Relaxed point defects in V2C (Pbcn)

Each is one defect in a periodic cell, named by the atoms that it adds and removes. Nearby atoms may have rearranged, and its site needn't be the most stable one. Unless it was free, the lattice is the bulk crystal's, which may come from another functional.

Pt in place of one V atom (C32PtV63), relaxed in r2SCAN:
96
Lattice="9.0222 -5.7379 0 18.0444 0 0 -9.0222 11.4757 10.0048" pbc="T T T"
V 14.619 -5.065 0.378
V 19.131 -5.068 0.378
V 23.647 -5.072 0.375
Pt 10.097 -5.041 0.41
V 5.673 -2.203 0.384
V 10.188 -2.204 0.386
V 14.69 -2.199 0.373
V 19.212 -2.185 0.397
C 22.56 -3.6 1.248
C 6.759 -0.711 1.245
C 11.272 -0.723 1.245
C 13.536 -3.576 1.255
C 18.047 -3.585 1.251
C 8.963 -3.545 1.258
C 20.362 -0.769 1.287
C 15.778 -0.725 1.255
V 7.836 -2.174 2.146
V 12.368 -2.196 2.125
V 16.883 -2.202 2.124
V 21.417 -2.236 2.148
V 3.422 0.675 2.139
V 7.929 0.675 2.121
V 12.436 0.66 2.119
V 16.925 0.671 2.125
V 5.604 -0.669 2.88
V 10.111 -0.675 2.874
V 14.624 -0.673 2.88
V 19.117 -0.664 2.859
V 1.15 2.193 2.873
V 5.669 2.198 2.879
V 10.196 2.203 2.879
V 14.697 2.192 2.886
C 20.289 0.713 3.748
C 6.765 0.721 3.751
C 11.274 0.71 3.751
C 15.784 0.715 3.76
C -0.001 3.582 3.753
C 4.513 3.585 3.753
C 9.034 3.59 3.751
C 13.543 3.586 3.761
V 3.346 2.196 4.621
V 7.869 2.194 4.616
V 12.372 2.187 4.621
V 16.884 2.197 4.632
V -1.095 5.069 4.622
V 3.411 5.053 4.617
V 7.933 5.064 4.623
V 12.436 5.064 4.625
V 5.603 0.669 5.378
V 10.121 0.659 5.384
V 14.627 0.661 5.383
V 19.138 0.667 5.38
V 1.161 3.533 5.381
V 5.674 3.534 5.383
V 10.186 3.533 5.384
V 14.7 3.534 5.38
C 13.544 2.155 6.25
C -2.257 5.017 6.247
C 4.507 2.148 6.251
C 9.028 2.144 6.252
C 18.047 2.149 6.257
C 2.254 5.007 6.255
C 6.771 5.014 6.254
C 11.273 5.017 6.253
V 3.346 3.535 7.129
V 7.859 3.534 7.122
V 12.372 3.541 7.118
V 16.888 3.551 7.124
V -1.103 6.414 7.11
V 3.454 6.389 7.074
V 7.932 6.408 7.124
V 12.435 6.409 7.123
V 1.129 5.069 7.903
V 5.606 5.067 7.883
V 10.113 5.066 7.883
V 14.623 5.073 7.873
V -3.358 7.938 7.885
V 1.154 7.925 7.893
V 5.678 7.942 7.884
V 10.175 7.94 7.895
C -2.261 6.46 8.745
C 2.328 6.485 8.702
C 4.512 9.339 8.746
C 6.769 6.46 8.755
C 11.272 6.461 8.753
C -4.518 9.332 8.761
C 0.002 9.332 8.758
C 9.029 9.346 8.761
V -1.167 7.949 9.601
V 3.368 7.946 9.616
V 7.861 7.947 9.623
V 12.361 7.94 9.628
V -5.588 10.83 9.64
V -1.093 10.815 9.629
V 3.414 10.812 9.618
V 7.884 10.785 9.613

Pt in place of one C atom (C31PtV64), relaxed in r2SCAN:
96
Lattice="9.0222 -5.7379 0 18.0444 0 0 -9.0222 11.4757 10.0048" pbc="T T T"
V 10.012 -5.508 0.163
V 14.609 -5.079 0.395
V 19.153 -4.98 0.36
V 23.673 -5.049 0.385
V 19.213 -2.288 0.372
V 5.703 -2.21 0.372
V 14.676 -2.205 0.39
C 13.51 -3.599 1.249
C 22.581 -3.578 1.25
C 20.318 -0.803 1.248
Pt 10.011 -3.555 1.265
C 18.011 -3.595 1.279
C 6.768 -0.726 1.252
C 15.771 -0.718 1.267
C 11.329 -0.632 1.257
V 12.346 -2.195 2.108
V 16.886 -2.183 2.125
V 21.411 -2.205 2.127
V 3.34 0.677 2.112
V 7.907 0.673 2.124
V 12.462 0.703 2.148
V 16.945 0.663 2.115
V 7.859 -2.17 2.163
V 10.11 -0.669 2.842
V 5.604 -0.672 2.887
V 14.617 -0.66 2.88
V 19.145 -0.668 2.886
V 5.65 2.199 2.869
V 10.17 2.2 2.902
V 14.714 2.212 2.88
V 1.158 2.23 3.492
C 11.264 0.71 3.744
C 15.79 0.733 3.744
C 4.496 3.579 3.734
C 20.334 0.65 3.822
C 6.741 0.74 3.754
C 9.026 3.61 3.753
C 13.544 3.579 3.758
C -0.078 3.701 3.832
V 7.855 2.209 4.606
V 12.365 2.196 4.624
V 3.405 5.058 4.602
V 7.929 5.088 4.621
V 3.394 2.172 4.653
V 16.835 2.234 4.659
V -1.139 5.111 4.658
V 12.459 5.054 4.655
V 5.607 0.676 5.397
V 10.114 0.687 5.367
V 14.605 0.676 5.365
V 5.663 3.55 5.361
V 10.178 3.529 5.383
V 14.675 3.547 5.4
V 19.129 0.65 5.476
V 1.089 3.586 5.501
C 9.015 2.139 6.239
C 2.29 5.03 6.221
C 6.736 5.031 6.232
C 17.999 2.13 6.287
C 4.53 2.152 6.269
C 13.513 2.156 6.258
C 11.317 4.978 6.258
C 15.764 5.022 6.28
V 3.355 3.532 7.117
V 7.827 3.529 7.06
V 16.849 3.523 7.146
V -1.087 6.394 7.131
V 3.417 6.39 7.115
V 7.869 6.422 7.121
V 12.448 6.403 7.121
V 12.334 3.517 7.167
V 1.089 4.998 7.799
V 10.084 5.137 7.809
V 5.588 5.067 7.87
V 14.619 5.07 7.901
V -3.337 7.938 7.879
V 1.137 7.925 7.876
V 5.649 7.934 7.886
V 10.171 7.937 7.893
C -0.084 9.363 8.632
C 2.253 6.406 8.704
C 11.298 6.476 8.735
C -4.489 9.318 8.747
C -2.249 6.472 8.755
C 6.728 6.46 8.759
C 4.498 9.314 8.774
C 9.006 9.309 8.763
V -1.15 7.945 9.6
V 3.313 7.909 9.622
V 7.847 7.914 9.64
V 12.402 7.932 9.621
V 7.83 10.719 9.595
V -5.575 10.78 9.612
V -1.119 10.826 9.601
V 3.491 10.868 9.632
V 1.29 9.732 9.965
